Relaxed point defects in Pb5Zr2Ti3O15 (Cm)

Each is one defect in a periodic cell, named by the atoms that it adds and removes. Nearby atoms may have rearranged, and its site needn't be the most stable one. Unless it was free, the lattice is the bulk crystal's, which may come from another functional.

One Pb vacancy (O60Pb19Ti12Zr8), relaxed in r2SCAN:
99
Lattice="0 11.2659 0 -10.2252 -16.8989 0.0539 -2.6298 0 11.7429" pbc="T T T"
Zr -8.602 -5.633 0.991
Zr -3.464 -2.81 1.041
Zr -3.464 2.81 1.041
Zr -8.619 -11.266 1.101
O -9.719 -12.725 2.057
O -9.719 -9.807 2.057
O -9.729 -7.048 2.124
O -7.005 -5.633 2.107
O -4.602 -4.259 2.058
O -9.729 -4.218 2.124
O -4.587 -1.376 2.108
O -4.587 1.376 2.108
O -4.602 4.259 2.058
O -7.024 0 2.161
O -1.911 2.834 2.197
O -1.911 8.432 2.197
Pb -6.645 -8.377 2.376
Pb -6.645 -2.889 2.376
Pb -1.482 0 2.354
Pb -1.568 5.633 2.426
Ti -10.183 -14.111 3.404
Ti -10.183 -8.42 3.404
Ti -5.088 -5.633 3.389
Ti -5.072 0 3.418
O -3.511 5.633 4.269
O -8.666 -8.436 4.374
O -6.079 -7.021 4.387
O -6.079 -4.245 4.387
O -8.666 -2.83 4.374
O -6.161 -1.346 4.387
O -3.591 0 4.449
O -6.161 1.346 4.387
O -1.002 1.441 4.386
O -0.988 4.2 4.397
O -0.988 7.066 4.397
O -1.002 9.825 4.386
Pb -8.196 -11.266 4.599
Pb -3.087 -2.746 4.578
Pb -3.087 2.746 4.578
Pb -8.307 -5.633 4.808
Zr -1.722 5.633 5.738
Zr -6.714 -8.463 5.776
Zr -6.714 -2.803 5.776
Zr -1.519 0 5.845
O -2.907 4.19 6.635
O -2.907 7.076 6.635
O -7.91 -9.913 6.762
O -7.763 -6.995 6.794
O -7.763 -4.271 6.794
O -2.579 -1.51 6.832
O -7.91 -1.353 6.762
O -2.579 1.51 6.832
O -10.089 -5.633 6.876
O -5.166 -2.687 6.967
O -5.166 2.687 6.967
Pb -4.944 5.633 7.102
Pb -9.882 -8.43 7.219
Pb -9.882 -2.835 7.219
Pb -4.659 0 7.178
O -10.638 -11.266 7.319
Ti -3.186 2.902 8.022
Ti -3.186 8.364 8.022
Ti -8.176 0 8.118
Ti -8.348 -5.633 8.189
O -11.942 -13.497 9.036
O -11.942 -9.035 9.036
O -6.638 0 8.958
O -4.315 4.264 9.012
O -4.315 7.002 9.012
O -9.189 -7.16 9.135
O -6.822 -5.633 9.099
O -9.189 -4.106 9.135
O -9.217 -9.897 9.185
O -9.217 -1.369 9.185
O -4.06 -1.442 9.174
O -4.06 1.442 9.174
Pb -6.182 -2.791 9.329
Pb -6.182 2.791 9.329
Pb -11.074 -11.266 9.493
Ti -4.556 5.633 10.378
Ti -9.585 -8.394 10.502
Ti -9.585 -2.872 10.502
Ti -4.439 0 10.454
O -2.917 5.633 11.107
O -10.729 -12.645 11.31
O -10.729 -9.887 11.31
O -5.569 -4.294 11.403
O -5.605 -1.328 11.4
O -5.605 1.328 11.4
O -5.569 4.294 11.403
O -8.125 -8.44 11.501
O -10.721 -7.25 11.513
O -10.721 -4.016 11.513
O -8.125 -2.826 11.501
O -3.019 0 11.492
Pb -12.772 -14.072 11.599
Pb -12.772 -8.459 11.599
Pb -7.659 -5.633 11.716
Pb -7.646 0 11.756
